Relaxed crystal structures

Cs2CrBr4 (P4/mmm), relaxed in r2SCAN+U+rVV10:
{"group": "P4/mmm", "cell": {"a": 7.983, "c": 4.602}, "sites": [["Cs", "2e", 0, 0.5, 0.5], ["Cr", "1a", 0, 0, 0], ["Br", "4j", 0.223, 0.223, 0]]}

CrBr2 (C2/m), relaxed in r2SCAN+U+rVV10:
{"group": "C2/m", "cell": {"a": 7.078, "b": 3.641, "c": 6.237, "beta": 94.61}, "sites": [["Cr", "2a", 0, 0, 0], ["Br", "4i", 0.6489, 0, 0.244]]}

CsCrBr3 (P4/mbm), relaxed in r2SCAN+U+rVV10:
{"group": "P4/mbm", "cell": {"a": 7.604, "c": 5.249}, "sites": [["Cs", "2b", 0, 0, 0.5], ["Cr", "2d", 0, 0.5, 0], ["Br", "2c", 0, 0.5, 0.5], ["Br", "4g", 0.237, 0.737, 0]]}

CsCrBr2Cl (P4/mbm), relaxed in r2SCAN+U+rVV10:
{"group": "P4/mbm", "cell": {"a": 7.718, "c": 4.885}, "sites": [["Cs", "2b", 0, 0, 0.5], ["Cr", "2d", 0, 0.5, 0], ["Cl", "2c", 0, 0.5, 0.5], ["Br", "4g", 0.2337, 0.7337, 0]]}

Cs2CrBr4 (Cmce), relaxed in r2SCAN+U+rVV10:
{"group": "Cmce", "cell": {"a": 17.214, "b": 7.662, "c": 7.662}, "sites": [["Cs", "8d", 0.359, 0, 0], ["Cr", "4a", 0, 0, 0], ["Br", "8d", 0.1508, 0, 0], ["Br", "8f", 0, 0.2352, 0.2352]]}

CsCrBr3 (I4/mcm), relaxed in r2SCAN+U+rVV10:
{"group": "I4/mcm", "cell": {"a": 7.555, "c": 10.545}, "sites": [["Cs", "4a", 0, 0, 0.25], ["Cr", "4d", 0, 0.5, 0], ["Br", "4b", 0, 0.5, 0.25], ["Br", "8h", 0.2398, 0.7398, 0]]}

CsCrIBr2 (P4/mmm), relaxed in r2SCAN+U+rVV10:
{"group": "P4/mmm", "cell": {"a": 5.329, "c": 5.696}, "sites": [["Cs", "1d", 0.5, 0.5, 0.5], ["Cr", "1a", 0, 0, 0], ["I", "1b", 0, 0, 0.5], ["Br", "2f", 0, 0.5, 0]]}

Cs2Cr2Br5Cl (Cmmm), relaxed in r2SCAN+U+rVV10:
{"group": "Cmmm", "cell": {"a": 10.817, "b": 10.77, "c": 5.099}, "sites": [["Cs", "4f", 0.25, 0.25, 0.5], ["Cr", "2a", 0, 0, 0], ["Cr", "2b", 0.5, 0, 0], ["Cl", "2d", 0, 0, 0.5], ["Br", "2c", 0.5, 0, 0.5], ["Br", "4g", 0.2348, 0, 0], ["Br", "4i", 0, 0.2628, 0]]}

CrRuBr6 (R3), relaxed in r2SCAN+U+rVV10:
{"group": "R3", "cell": {"a": 6.334, "c": 18.238}, "sites": [["Cr", "3a", 0, 0, 0.3333], ["Ru", "3a", 0, 0, 0.6661], ["Br", "9b", 0.3509, 0.0016, 0.0783], ["Br", "9b", 0.6494, -0.0006, 0.921]]}

CrRuBr6 (P2/m), relaxed in r2SCAN+U+rVV10:
{"group": "P2/m", "cell": {"a": 6.31, "b": 11.048, "c": 6.414, "beta": 108.09}, "sites": [["Ru", "2i", 0, 0.1655, 0], ["Cr", "2j", 0.5, 0.3349, 0], ["Br", "2m", 0.2185, 0, 0.2322], ["Br", "2n", 0.723, 0.5, 0.2387], ["Br", "4o", 0.2492, 0.3251, 0.2345], ["Br", "4o", 0.7489, 0.8237, 0.2343]]}

CrRuBr6 (P-62m), relaxed in r2SCAN+U+rVV10:
{"group": "P-62m", "cell": {"a": 6.47, "c": 12.018}, "sites": [["Ru", "2e", 0, 0, 0.1104], ["Cr", "2e", 0, 0, 0.3731], ["Br", "3f", 0.3215, 0, 0], ["Br", "3g", 0.3074, 0, 0.5], ["Br", "6i", 0.6961, 0, 0.2434]]}

CrRuBr6 (P2/c), relaxed in r2SCAN+U+rVV10:
{"group": "P2/c", "cell": {"a": 6.443, "b": 10.933, "c": 6.391, "beta": 109.02}, "sites": [["Ru", "2e", 0, 0.0805, 0.25], ["Cr", "2e", 0, 0.4173, 0.25], ["Br", "4g", 0.237, 0.7492, 0.976], ["Br", "4g", 0.2323, 0.0727, 1.0004], ["Br", "4g", 0.2346, 0.425, 1.0038]]}
